Relaxed point defects in LiTa3O8 (P21/c)

Each is one defect in a periodic cell, named by the atoms that it adds and removes. Nearby atoms may have rearranged, and its site needn't be the most stable one. Unless it was free, the lattice is the bulk crystal's, which may come from another functional.

Ru in place of one Ta atom (Li8O64RuTa23, charge -1, atomic moments summing to 1.9 μB), loosely relaxed in r2SCAN:
96
Lattice="7.4633 -5.0443 0.0059 7.4633 5.0443 0.0059 2.9227 0 14.5844" pbc="T T T"
O 2.459 -0.527 0.571
O 9.981 -0.517 0.58
O 6.128 -2.202 0.728
O 6.16 2.837 0.696
Li 8.914 -3.779 1.197
Ta 5.196 1.234 1.156
Li 8.858 1.229 1.206
Ta 12.661 1.202 1.173
O 7.027 0.317 1.448
O 14.489 0.331 1.44
O 3.571 2.12 1.453
O 11.006 2.131 1.484
O 8.511 -2.042 2.273
O 4.676 -0.426 2.257
O 12.199 -0.436 2.259
O 8.497 3.036 2.275
Ta 2.932 -1.312 2.445
Ta 6.817 -1.317 2.371
Ru 10.371 -1.292 2.375
Ta 6.757 3.747 2.363
O 5.834 2.065 3.14
O 5.831 -2.972 3.156
O 9.6 0.35 3.196
O 2.122 0.352 3.172
O 10.507 -2.161 4.083
O 10.524 2.87 4.131
O 6.803 -0.449 4.168
O 14.278 -0.446 4.17
Ta 9.728 -3.755 4.823
Ta 9.697 1.186 4.844
Ta 5.856 1.227 4.924
Ta 13.313 1.211 4.934
O 7.941 -2.943 5.05
O 4.141 0.507 5.037
O 7.954 2.098 5.042
O 11.603 0.497 5.056
O 9.086 -0.399 5.834
O 9.094 4.677 5.806
O 5.615 -2.198 5.874
O 5.632 2.853 5.862
Li 3.751 -1.278 6.11
Li 11.257 -1.277 6.126
Ta 7.458 3.77 6.139
Ta 7.409 -1.29 6.153
O 6.512 0.342 6.6
O 13.979 0.336 6.603
O 10.201 -3.032 6.714
O 10.191 1.997 6.729
O 7.653 -1.991 7.872
O 7.67 3.065 7.867
O 3.87 -0.337 7.994
O 11.336 -0.337 8.006
Ta 10.429 -3.748 8.414
Li 6.618 1.3 8.428
Ta 10.431 1.298 8.42
Li 14.077 1.289 8.435
O 12.224 -2.852 8.733
O 12.225 2.195 8.738
O 8.766 -4.645 8.776
O 8.763 0.395 8.778
O 9.895 -2.1 9.547
O 6.242 -0.496 9.554
O 13.707 -0.496 9.558
O 9.899 2.948 9.553
Ta 4.532 -1.212 9.665
Ta 8.149 -1.216 9.713
Ta 11.999 -1.216 9.671
Ta 8.149 3.823 9.713
O 3.576 0.444 10.435
O 11.042 0.435 10.449
O 7.33 -2.861 10.482
O 7.335 2.183 10.479
O 12.007 -2.083 11.447
O 8.257 -0.343 11.4
O 15.72 -0.336 11.405
O 12.003 2.959 11.446
Ta 11.05 -3.735 12.221
Ta 7.435 1.297 12.176
Ta 11.05 1.303 12.223
Ta 14.9 1.306 12.178
O 9.342 -3.016 12.335
O 5.684 0.421 12.326
O 13.153 0.421 12.341
O 9.342 2.022 12.33
O 6.818 -2.127 13.105
O 14.287 -2.128 13.098
O 3.356 -0.33 13.145
O 10.83 -0.331 13.168
Ta 5.149 -1.229 13.46
Li 8.971 -1.236 13.485
Ta 12.626 -1.229 13.475
Li 8.968 3.808 13.46
O 11.718 -2.86 13.887
O 11.714 2.181 13.888
O 7.914 0.527 14.004
O 15.382 0.532 14.018

Ru in place of one Ta atom (Li8O64RuTa23, charge +3), loosely relaxed in r2SCAN:
96
Lattice="7.4633 -5.0443 0.0059 7.4633 5.0443 0.0059 2.9227 0 14.5844" pbc="T T T"
O 2.461 -0.501 0.546
O 9.907 -0.52 0.596
O 6.131 -2.176 0.722
O 6.148 2.868 0.694
Li 8.831 -3.761 1.083
Ta 5.239 1.225 1.102
Ta 12.657 1.235 1.11
Li 8.848 1.257 1.101
O 14.484 0.373 1.434
O 7.025 0.35 1.471
O 3.581 2.136 1.498
O 11.018 2.156 1.498
O 8.507 -2.026 2.269
Ta 2.936 -1.232 2.321
O 4.7 -0.397 2.258
O 12.156 -0.401 2.255
O 8.503 3.042 2.264
Ta 6.802 3.776 2.305
Ta 6.801 -1.312 2.355
Ta 10.415 -1.314 2.411
O 5.817 2.121 3.145
O 5.84 -2.944 3.196
O 9.588 0.331 3.227
O 2.139 0.36 3.195
O 10.484 -2.154 4.148
O 10.513 2.906 4.101
O 6.807 -0.454 4.194
O 14.259 -0.456 4.162
Ta 5.885 1.253 4.814
Ta 9.775 1.35 4.792
Ta 9.776 -3.837 4.892
Ta 13.332 1.124 4.878
O 4.171 0.514 5.048
O 7.932 -2.893 5.1
O 11.599 0.487 5.065
O 7.929 1.997 5.103
O 8.915 -0.527 5.775
O 9.082 4.648 5.801
O 5.71 -2.171 5.876
O 5.669 2.786 5.906
Ru 7.379 -1.322 6.103
Li 11.361 -1.356 6.233
Li 3.742 -1.256 6.208
Ta 7.433 3.743 6.214
O 6.535 0.168 6.61
O 13.989 0.346 6.602
O 10.172 -3.048 6.74
O 10.158 1.911 6.7
O 7.714 -1.967 7.669
O 7.692 3.032 7.889
O 11.343 -0.358 7.996
O 3.894 -0.345 7.973
Ta 10.423 1.253 8.441
Ta 10.444 -3.762 8.454
Li 14.011 1.177 8.538
Li 6.655 1.331 8.63
O 12.235 -2.853 8.73
O 8.744 0.34 8.736
O 12.228 2.18 8.672
O 8.769 -4.662 8.767
O 9.883 -2.113 9.542
O 6.314 -0.568 9.454
O 9.926 2.929 9.543
Ta 4.558 -1.242 9.627
O 13.737 -0.516 9.566
Ta 12.023 -1.221 9.675
Ta 8.194 3.833 9.75
Ta 8.196 -1.175 9.853
O 7.317 -2.868 10.41
O 3.609 0.425 10.404
O 11.029 0.44 10.414
O 7.332 2.165 10.456
O 12.007 -2.076 11.445
O 15.744 -0.345 11.43
O 12.028 2.966 11.42
O 8.313 -0.334 11.469
Ta 14.871 1.317 12.129
Ta 11.033 -3.729 12.188
Ta 11.035 1.32 12.198
Ta 7.406 1.387 12.187
O 9.322 -3.018 12.29
O 5.708 0.424 12.292
O 13.143 0.421 12.314
O 9.328 2.043 12.319
O 6.825 -2.125 13.078
O 14.275 -2.101 13.126
O 3.368 -0.318 13.126
O 10.809 -0.307 13.154
Ta 5.154 -1.222 13.395
Li 8.967 -1.235 13.415
Li 8.995 3.848 13.393
Ta 12.576 -1.204 13.46
O 11.699 -2.852 13.861
O 11.71 2.201 13.853
O 7.912 0.525 14.002
O 15.359 0.551 13.998

Ru in place of one Ta atom (Li8O64RuTa23, charge -2, atomic moments summing to 1 μB), loosely relaxed in r2SCAN:
96
Lattice="7.4633 -5.0443 0.0059 7.4633 5.0443 0.0059 2.9227 0 14.5844" pbc="T T T"
O 9.96 -0.487 0.522
O 2.465 -0.529 0.569
O 6.128 -2.207 0.729
O 6.174 2.835 0.696
Li 8.948 -3.737 1.24
Ta 5.19 1.233 1.174
Ta 12.646 1.198 1.187
Li 8.863 1.209 1.25
O 14.516 0.345 1.43
O 7.038 0.314 1.453
O 3.59 2.116 1.452
O 11.006 2.135 1.49
O 8.502 -2.038 2.28
Ru 10.367 -1.272 2.339
O 4.673 -0.427 2.256
O 12.257 -0.426 2.269
O 8.499 3.046 2.281
Ta 6.743 3.772 2.348
Ta 6.821 -1.324 2.367
Ta 2.912 -1.299 2.463
O 5.841 2.059 3.137
O 5.828 -2.982 3.158
O 2.127 0.354 3.178
O 9.591 0.372 3.195
O 10.519 -2.185 4.122
O 10.534 2.874 4.144
O 6.801 -0.456 4.179
O 14.294 -0.451 4.185
Ta 9.758 -3.709 4.826
Ta 9.694 1.182 4.831
Ta 5.849 1.232 4.923
Ta 13.315 1.206 4.938
O 7.947 2.092 5.046
O 7.934 -2.948 5.064
O 4.147 0.485 5.053
O 11.603 0.492 5.057
O 9.081 -0.397 5.843
O 9.104 4.652 5.823
O 5.607 -2.205 5.877
O 5.625 2.848 5.865
Li 3.722 -1.278 6.068
Ta 7.405 -1.288 6.141
Li 11.263 -1.274 6.082
Ta 7.476 3.776 6.127
O 6.507 0.341 6.603
O 13.975 0.331 6.61
O 10.189 -3.041 6.737
O 10.193 1.997 6.735
O 7.642 -1.99 7.871
O 7.663 3.061 7.869
O 3.867 -0.342 7.995
O 11.332 -0.341 7.997
Ta 10.421 -3.76 8.43
Li 6.611 1.298 8.401
Ta 10.431 1.294 8.417
Li 14.077 1.281 8.412
O 12.223 -2.857 8.731
O 12.229 2.19 8.738
O 8.758 -4.648 8.781
O 8.761 0.396 8.773
O 9.892 -2.098 9.545
O 6.236 -0.492 9.548
O 13.7 -0.497 9.553
O 9.899 2.947 9.551
Ta 4.529 -1.215 9.662
Ta 8.142 -1.218 9.704
Ta 11.993 -1.22 9.662
Ta 8.137 3.802 9.707
O 3.576 0.44 10.436
O 11.04 0.435 10.442
O 7.334 -2.853 10.488
O 7.339 2.182 10.487
O 11.998 -2.092 11.428
O 8.25 -0.335 11.386
O 15.71 -0.332 11.395
O 12.005 2.962 11.441
Ta 11.054 -3.736 12.232
Ta 7.439 1.291 12.199
Ta 11.05 1.306 12.217
Ta 14.906 1.299 12.182
O 9.345 -3.015 12.336
O 5.682 0.42 12.329
O 13.148 0.436 12.32
O 9.345 2.031 12.328
O 6.819 -2.125 13.105
O 14.288 -2.127 13.091
O 3.353 -0.336 13.143
O 10.815 -0.329 13.145
Ta 5.152 -1.232 13.463
Li 8.973 -1.246 13.523
Ta 12.623 -1.213 13.46
Li 8.97 3.798 13.487
O 11.718 -2.86 13.882
O 11.711 2.181 13.882
O 7.923 0.522 14.001
O 15.383 0.534 14.015

Ru in place of one Ta atom (Li8O64RuTa23, atomic moments summing to 2.8 μB), loosely relaxed in r2SCAN:
96
Lattice="7.4633 -5.0443 0.0059 7.4633 5.0443 0.0059 2.9227 0 14.5844" pbc="T T T"
O 2.476 -0.531 0.583
O 9.91 -0.53 0.575
O 6.173 -2.188 0.715
O 6.142 2.838 0.706
Ta 5.205 1.237 1.143
Li 8.812 -3.805 1.154
Li 8.858 1.201 1.176
Ta 12.702 1.215 1.161
O 14.493 0.305 1.442
O 7.027 0.316 1.459
O 3.536 2.124 1.486
O 11.045 2.14 1.491
O 8.431 -1.944 2.305
O 4.73 -0.442 2.275
O 12.136 -0.427 2.253
O 8.512 3.014 2.271
Ta 2.945 -1.319 2.436
Ru 6.682 -1.283 2.366
Ta 10.346 -1.306 2.434
Ta 6.794 3.725 2.386
O 5.876 -2.985 3.139
O 5.834 2.069 3.134
O 2.138 0.341 3.173
O 9.606 0.371 3.179
O 10.508 -2.185 4.113
O 6.839 -0.437 4.143
O 10.535 2.871 4.127
O 14.273 -0.452 4.157
Ta 9.706 -3.844 4.879
Ta 5.864 1.196 4.911
Ta 9.704 1.211 4.878
Ta 13.326 1.219 4.923
O 4.147 0.49 5.03
O 11.613 0.503 5.036
O 7.964 2.1 5.038
O 7.963 -2.963 5.051
O 9.106 -0.396 5.816
O 9.088 4.642 5.814
O 5.634 -2.194 5.856
O 5.632 2.837 5.851
Li 3.781 -1.295 6.137
Ta 7.436 -1.305 6.144
Li 11.252 -1.293 6.124
Ta 7.414 3.742 6.169
O 6.529 0.329 6.574
O 13.981 0.332 6.596
O 10.201 -3.057 6.72
O 10.198 1.997 6.725
O 7.667 -1.991 7.862
O 7.657 3.047 7.876
O 3.876 -0.34 7.997
O 11.339 -0.338 8.004
Ta 10.435 -3.753 8.43
Li 6.61 1.286 8.431
Ta 10.434 1.293 8.431
Li 14.072 1.287 8.432
O 12.228 -2.851 8.734
O 12.227 2.194 8.733
O 8.765 -4.652 8.774
O 8.764 0.395 8.772
O 6.249 -0.498 9.548
O 9.897 -2.1 9.551
O 13.712 -0.497 9.56
O 9.895 2.944 9.554
Ta 4.54 -1.217 9.666
Ta 8.155 -1.211 9.716
Ta 12.002 -1.214 9.67
Ta 8.156 3.836 9.728
O 3.577 0.44 10.434
O 11.041 0.441 10.442
O 7.326 -2.859 10.477
O 7.323 2.186 10.483
O 8.257 -0.337 11.402
O 15.724 -0.338 11.418
O 12.007 -2.081 11.452
O 12.008 2.964 11.45
Ta 11.045 -3.74 12.218
Ta 7.429 1.308 12.161
Ta 11.046 1.31 12.218
Ta 14.893 1.318 12.168
O 9.337 -3.018 12.331
O 5.687 0.421 12.335
O 13.154 0.422 12.34
O 9.335 2.024 12.335
O 6.82 -2.126 13.112
O 14.285 -2.131 13.124
O 3.357 -0.329 13.155
O 10.82 -0.324 13.155
Li 8.969 3.809 13.444
Ta 5.151 -1.23 13.459
Li 8.996 -1.224 13.467
Ta 12.611 -1.233 13.452
O 11.705 -2.863 13.886
O 11.709 2.184 13.89
O 7.92 0.525 14.02
O 15.393 0.545 14.026

Ru in place of one Ta atom (Li16O128RuTa47, charge +1, atomic moments summing to 1.9 μB), loosely relaxed in r2SCAN:
192
Lattice="7.4633 -10.0887 0.0059 7.4633 10.0887 0.0059 2.9227 0 14.5844" pbc="T T T"
O 9.931 -5.571 0.599
O 2.467 -0.522 0.593
O 9.936 -0.517 0.583
O 9.945 4.519 0.59
O 6.157 -7.227 0.722
O 6.146 -2.187 0.725
O 6.146 2.862 0.721
O 6.143 7.901 0.714
Ta 5.233 -3.815 1.149
Ta 5.245 1.23 1.143
Ta 12.704 1.23 1.133
Ta 5.238 6.265 1.142
Li 8.885 -3.809 1.159
Li 1.421 1.232 1.162
Li 8.887 1.243 1.16
Li 8.89 6.276 1.165
O 7.037 0.33 1.449
O 7.029 5.375 1.449
O 7.035 -4.71 1.466
O 3.572 -2.909 1.496
O 11.03 -2.915 1.502
O 14.493 0.327 1.455
O 3.569 2.126 1.495
O 11.04 2.133 1.492
O 8.52 -7.068 2.28
O 4.713 -5.47 2.276
O 8.519 -2.016 2.267
O 4.709 -0.423 2.271
O 12.168 -0.421 2.262
O 8.524 3.028 2.272
O 4.701 4.62 2.272
O 8.519 8.068 2.273
Ta 6.811 -6.351 2.384
Ta 10.429 -6.369 2.446
Ta 2.962 -1.3 2.447
Ta 6.805 -1.302 2.384
Ta 10.42 -1.29 2.401
Ta 14.27 -1.318 2.376
Ta 6.812 3.738 2.389
Ta 10.429 3.736 2.446
O 9.583 -4.708 3.204
O 5.847 -2.966 3.166
O 13.306 -2.961 3.166
O 2.132 0.345 3.202
O 9.607 0.345 3.196
O 5.853 2.081 3.159
O 13.319 2.086 3.172
O 9.602 5.39 3.195
O 3.073 -2.176 4.131
O 10.526 -2.165 4.123
O 3.068 2.869 4.134
O 10.54 2.869 4.132
O 6.82 -5.495 4.194
O 6.815 -0.45 4.17
O 14.279 -0.435 4.165
O 6.813 4.606 4.164
Ta 9.724 -3.772 4.838
Ta 5.858 -3.821 4.935
Ta 2.241 1.221 4.892
Ta 5.862 1.209 4.932
Ta 9.71 1.219 4.883
Ta 13.362 1.192 4.923
Ta 5.848 6.255 4.938
Ta 9.702 6.263 4.879
O 7.958 -8.013 5.085
O 11.592 -4.554 5.069
O 7.954 -2.953 5.052
O 4.15 0.503 5.057
O 11.633 0.532 5.066
O 7.969 2.097 5.051
O 11.611 5.549 5.064
O 7.954 7.141 5.054
O 8.965 -5.476 5.775
O 1.631 -0.398 5.83
O 9.11 -0.395 5.83
O 9.102 4.655 5.831
O 5.641 -2.211 5.902
O 13.093 -2.194 5.876
O 5.648 2.842 5.877
O 13.147 2.913 5.859
Ru 7.379 -6.316 6.103
Li 11.322 -6.371 6.199
Li 3.781 -1.291 6.159
Ta 7.436 -1.289 6.185
Li 11.245 -1.285 6.163
Ta 14.894 -1.3 6.19
Ta 7.435 3.753 6.177
Li 11.212 3.806 6.156
O 6.537 -4.717 6.631
O 6.527 0.334 6.605
O 13.983 0.34 6.614
O 6.515 5.378 6.6
O 10.204 -8.086 6.738
O 10.173 -3.082 6.723
O 10.198 2.004 6.73
O 10.191 7.043 6.734
O 7.672 -6.972 7.73
O 7.673 -1.994 7.886
O 7.672 3.051 7.881
O 7.665 8.088 7.884
O 11.331 -5.382 8.007
O 3.874 -0.336 8.009
O 11.337 -0.335 8.009
O 11.339 4.714 8.006
Ta 10.43 -3.752 8.442
Ta 2.963 1.291 8.436
Ta 10.429 1.296 8.435
Ta 10.432 6.344 8.44
Li 6.633 -3.751 8.48
Li 14.044 1.23 8.462
Li 6.614 1.296 8.458
Li 6.614 6.333 8.456
O 4.765 -2.848 8.739
O 12.218 -2.85 8.731
O 4.754 2.199 8.738
O 12.232 2.194 8.721
O 8.751 -4.647 8.769
O 8.762 0.396 8.782
O 16.212 0.397 8.779
O 8.766 5.44 8.787
O 9.869 -7.133 9.538
O 6.262 -5.563 9.522
O 9.897 -2.095 9.562
O 6.252 -0.5 9.561
O 13.709 -0.51 9.564
O 9.908 2.954 9.56
O 6.249 4.542 9.558
O 9.9 7.996 9.564
Ta 12.001 -6.257 9.68
Ta 4.539 -1.213 9.675
Ta 8.156 -1.202 9.741
Ta 11.993 -1.217 9.679
Ta 15.621 -1.21 9.742
Ta 8.159 3.836 9.736
Ta 11.997 3.825 9.667
Ta 8.153 -6.21 9.774
O 11.033 -4.6 10.445
O 3.575 0.447 10.444
O 11.045 0.446 10.442
O 14.785 2.185 10.442
O 11.055 5.485 10.446
O 7.327 -2.864 10.487
O 14.788 -2.862 10.487
O 7.327 2.183 10.482
O 8.283 -5.376 11.431
O 8.265 -0.337 11.425
O 15.728 -0.332 11.42
O 4.538 2.97 11.45
O 12.014 2.969 11.446
O 8.264 4.704 11.421
O 4.548 -2.074 11.455
O 12.011 -2.078 11.457
Ta 14.894 1.329 12.147
Ta 7.426 -3.695 12.191
Ta 11.052 -3.736 12.228
Ta 3.585 1.313 12.22
Ta 7.431 1.319 12.169
Ta 11.05 1.316 12.22
Ta 7.432 6.356 12.165
Ta 11.051 6.356 12.223
O 9.335 -8.057 12.328
O 13.15 -4.615 12.346
O 9.341 -3.018 12.349
O 5.687 0.431 12.343
O 13.157 0.433 12.332
O 9.339 2.026 12.341
O 13.165 5.478 12.342
O 9.339 7.065 12.341
O 6.827 -2.112 13.129
O 14.291 -2.124 13.12
O 6.823 2.919 13.121
O 14.295 2.927 13.102
O 10.825 -5.366 13.172
O 3.356 -0.321 13.165
O 10.832 -0.32 13.16
O 10.835 4.721 13.164
Li 16.429 -1.227 13.446
Li 8.976 3.817 13.448
Li 8.976 -6.274 13.454
Ta 12.618 -6.269 13.476
Ta 5.141 -1.215 13.471
Li 8.98 -1.222 13.454
Ta 12.622 -1.223 13.451
Ta 12.623 3.823 13.468
O 11.708 -7.898 13.895
O 11.715 -2.848 13.892
O 11.72 2.192 13.888
O 11.715 7.234 13.895
O 7.926 -4.515 14.027
O 7.925 0.532 14.024
O 15.383 0.543 14.012
O 7.919 5.573 14.023

Ru in place of one Ta atom (Li16O128RuTa47, charge +2, atomic moments summing to 0.9 μB), loosely relaxed in r2SCAN:
192
Lattice="7.4633 -10.0887 0.0059 7.4633 10.0887 0.0059 2.9227 0 14.5844" pbc="T T T"
O 9.932 -5.574 0.61
O 2.466 -0.523 0.599
O 9.929 -0.511 0.565
O 9.951 4.513 0.594
O 6.165 -7.224 0.722
O 6.147 -2.192 0.723
O 6.141 2.863 0.724
O 6.146 7.89 0.711
Ta 5.225 -3.82 1.137
Ta 5.24 1.234 1.14
Ta 12.711 1.232 1.127
Li 8.888 1.262 1.147
Ta 5.236 6.25 1.148
Li 8.882 -3.811 1.155
Li 1.419 1.231 1.166
Li 8.896 6.271 1.166
O 7.046 0.341 1.441
O 7.033 -4.7 1.476
O 3.572 -2.91 1.493
O 11.034 -2.915 1.514
O 14.495 0.327 1.46
O 3.565 2.122 1.51
O 11.048 2.128 1.495
O 7.028 5.371 1.454
O 8.516 -7.065 2.288
O 4.718 -5.469 2.277
O 8.517 -2.022 2.274
Ta 10.413 -1.259 2.333
O 4.719 -0.427 2.267
O 12.17 -0.421 2.253
O 8.527 3.026 2.271
O 4.697 4.616 2.28
O 8.524 8.064 2.277
Ta 6.808 -6.345 2.38
Ta 2.966 -1.298 2.448
Ta 6.81 -1.285 2.364
Ta 14.271 -1.332 2.356
Ta 6.814 3.733 2.393
Ta 10.432 3.731 2.449
Ta 10.423 -6.372 2.451
O 9.585 -4.708 3.221
O 5.829 -2.953 3.161
O 13.309 -2.964 3.172
O 2.141 0.342 3.21
O 9.615 0.337 3.193
O 5.857 2.073 3.162
O 13.323 2.094 3.182
O 9.613 5.384 3.203
O 3.083 -2.185 4.131
O 10.527 -2.15 4.114
O 10.536 2.857 4.134
O 6.809 -5.486 4.199
O 6.819 -0.475 4.173
O 14.274 -0.441 4.161
O 3.047 2.88 4.156
O 6.818 4.6 4.169
Ta 9.78 -3.709 4.803
Ta 5.852 -3.804 4.874
Ta 2.252 1.212 4.904
Ta 5.876 1.197 4.93
Ta 9.717 1.206 4.884
Ta 13.383 1.157 4.899
Ta 5.859 6.249 4.94
Ta 9.706 6.264 4.884
O 7.954 -8.01 5.103
O 11.589 -4.56 5.069
O 7.949 -3.038 5.099
O 4.154 0.504 5.062
O 11.647 0.533 5.062
O 7.971 2.077 5.052
O 11.628 5.536 5.07
O 7.955 7.132 5.059
O 8.907 -5.564 5.762
O 1.628 -0.405 5.831
O 9.117 -0.426 5.818
O 9.112 4.645 5.831
O 5.653 -2.238 5.911
O 13.096 -2.2 5.879
O 5.658 2.827 5.88
O 13.182 2.91 5.87
Ru 7.36 -6.308 6.111
Li 11.369 -6.391 6.217
Li 3.787 -1.3 6.168
Ta 7.441 -1.304 6.198
Li 11.26 -1.277 6.186
Ta 14.895 -1.309 6.204
Ta 7.445 3.741 6.179
Li 11.155 3.791 6.167
O 6.534 0.314 6.61
O 13.987 0.34 6.612
O 6.519 5.365 6.601
O 10.201 -8.087 6.748
O 6.54 -4.774 6.661
O 10.16 -3.128 6.717
O 10.197 1.987 6.73
O 10.199 7.034 6.734
O 7.664 -6.999 7.72
O 7.683 -2.008 7.894
O 7.682 3.043 7.883
O 7.671 8.074 7.889
O 11.332 -5.395 8.01
O 3.878 -0.342 8.013
O 11.342 -0.343 8.009
O 11.356 4.707 8
Ta 2.962 1.281 8.446
Ta 10.433 1.286 8.44
Ta 10.442 6.336 8.442
Ta 10.432 -3.769 8.453
Li 14.038 1.209 8.5
Li 6.618 1.288 8.465
Li 6.617 6.322 8.462
Li 6.647 -3.737 8.556
O 4.773 -2.854 8.744
O 12.216 -2.859 8.726
O 4.758 2.192 8.742
O 12.239 2.188 8.715
O 8.748 -4.673 8.764
O 8.765 0.387 8.784
O 16.213 0.386 8.782
O 8.777 5.43 8.79
O 9.872 -7.144 9.546
O 6.28 -5.579 9.519
O 9.902 -2.107 9.563
O 6.259 -0.51 9.566
O 13.713 -0.522 9.564
O 9.92 2.947 9.559
O 6.256 4.535 9.559
O 9.906 7.987 9.568
Ta 12.008 -6.267 9.685
Ta 4.543 -1.219 9.679
Ta 11.996 -1.225 9.674
Ta 8.165 3.827 9.737
Ta 12.006 3.814 9.667
Ta 8.166 -6.217 9.806
Ta 8.162 -1.207 9.751
Ta 15.627 -1.22 9.752
O 11.031 -4.607 10.445
O 3.577 0.442 10.447
O 11.046 0.44 10.439
O 14.787 2.175 10.438
O 11.064 5.477 10.444
O 7.332 -2.879 10.481
O 14.788 -2.873 10.489
O 7.331 2.175 10.482
O 8.298 -5.389 11.448
O 8.269 -0.346 11.434
O 15.732 -0.343 11.427
O 12.021 2.963 11.442
O 8.269 4.693 11.425
O 4.551 -2.079 11.461
O 12.017 -2.083 11.462
O 4.542 2.966 11.456
Ta 14.896 1.323 12.146
Ta 11.048 -3.751 12.234
Ta 7.422 -3.684 12.199
Ta 3.588 1.312 12.222
Ta 7.43 1.315 12.173
Ta 11.051 1.314 12.22
Ta 7.436 6.343 12.165
Ta 11.056 6.35 12.222
O 9.336 -8.065 12.326
O 13.149 -4.622 12.348
O 5.686 0.427 12.346
O 13.16 0.426 12.325
O 9.339 2.021 12.342
O 13.172 5.471 12.34
O 9.341 7.052 12.343
O 9.341 -3.025 12.35
O 6.829 -2.113 13.132
O 14.296 -2.13 13.122
O 6.825 2.914 13.128
O 14.298 2.917 13.102
O 10.825 -5.374 13.179
O 3.357 -0.324 13.172
O 10.833 -0.323 13.154
O 10.842 4.715 13.165
Li 8.978 -6.28 13.448
Li 8.986 -1.222 13.449
Ta 12.62 -1.239 13.417
Li 16.428 -1.236 13.435
Li 8.982 3.811 13.444
Ta 12.622 -6.273 13.484
Ta 5.131 -1.216 13.478
Ta 12.629 3.82 13.471
O 11.709 -7.9 13.899
O 11.715 -2.852 13.89
O 11.722 2.189 13.884
O 11.718 7.229 13.897
O 7.923 -4.527 14.023
O 7.924 0.528 14.028
O 15.383 0.538 14.013
O 7.915 5.565 14.028

Co in place of one Ta atom (CoLi8O64Ta23, charge -2), loosely relaxed in r2SCAN:
96
Lattice="7.4633 -5.0443 0.0059 7.4633 5.0443 0.0059 2.9227 0 14.5844" pbc="T T T"
O 2.455 -0.513 0.573
O 9.996 -0.526 0.615
O 6.15 2.827 0.699
O 6.127 -2.218 0.752
Ta 12.618 1.176 1.22
Ta 5.123 1.255 1.204
Li 8.965 -3.718 1.256
Li 8.875 1.178 1.261
O 14.484 0.332 1.444
O 7.007 0.318 1.454
O 10.986 2.141 1.48
O 3.549 2.191 1.479
O 8.574 -1.983 2.256
Co 10.353 -1.287 2.329
O 12.167 -0.451 2.259
O 4.647 -0.419 2.265
O 8.476 3.039 2.277
Ta 6.721 3.752 2.344
Ta 6.864 -1.323 2.351
Ta 2.901 -1.303 2.458
O 5.823 2.049 3.135
O 5.84 -2.986 3.157
O 9.628 0.275 3.158
O 2.102 0.351 3.168
O 10.505 -2.158 4.005
O 10.522 2.84 4.122
O 6.806 -0.466 4.171
O 14.283 -0.464 4.175
Ta 9.776 -3.663 4.771
Ta 9.71 1.12 4.78
Ta 5.864 1.222 4.922
Ta 13.327 1.198 4.935
O 7.936 -2.947 5.044
O 4.145 0.506 5.026
O 7.967 2.069 5.021
O 11.608 0.48 5.056
O 9.083 -0.418 5.833
O 9.118 4.671 5.794
O 5.607 -2.215 5.877
O 5.645 2.839 5.858
Li 3.692 -1.277 6.051
Ta 7.404 -1.3 6.142
Li 11.307 -1.264 6.105
Ta 7.513 3.766 6.103
O 6.508 0.33 6.602
O 13.994 0.319 6.594
O 10.204 -3.023 6.701
O 10.178 1.976 6.713
O 7.645 -1.996 7.872
O 7.679 3.07 7.857
O 3.865 -0.331 7.99
O 11.333 -0.332 8.004
Ta 10.423 -3.744 8.402
Li 6.614 1.303 8.397
Ta 10.421 1.302 8.401
Li 14.071 1.279 8.401
O 12.22 -2.848 8.727
O 12.217 2.196 8.732
O 8.766 -4.637 8.773
O 8.758 0.397 8.778
O 9.891 -2.094 9.539
O 6.232 -0.499 9.548
O 13.7 -0.493 9.549
O 9.897 2.954 9.545
Ta 4.518 -1.213 9.664
Ta 8.137 -1.218 9.712
Ta 11.99 -1.214 9.674
Ta 8.136 3.817 9.702
O 3.575 0.447 10.436
O 7.337 -2.851 10.501
O 11.045 0.431 10.46
O 7.346 2.194 10.493
O 12.005 -2.085 11.436
O 8.246 -0.331 11.394
O 15.712 -0.324 11.394
O 12.002 2.958 11.444
Ta 11.063 -3.723 12.226
Ta 7.444 1.3 12.204
Ta 11.064 1.294 12.234
Ta 14.913 1.304 12.201
O 9.352 -3.009 12.346
O 5.684 0.429 12.329
O 9.354 2.012 12.345
O 13.158 0.429 12.364
O 6.818 -2.116 13.109
O 14.296 -2.116 13.102
O 3.357 -0.326 13.143
O 10.839 -0.332 13.191
Ta 5.149 -1.223 13.467
Ta 12.643 -1.214 13.532
Li 8.974 3.803 13.5
Li 8.974 -1.24 13.567
O 11.729 -2.858 13.894
O 11.717 2.189 13.895
O 7.889 0.541 14.028
O 15.386 0.546 14.03
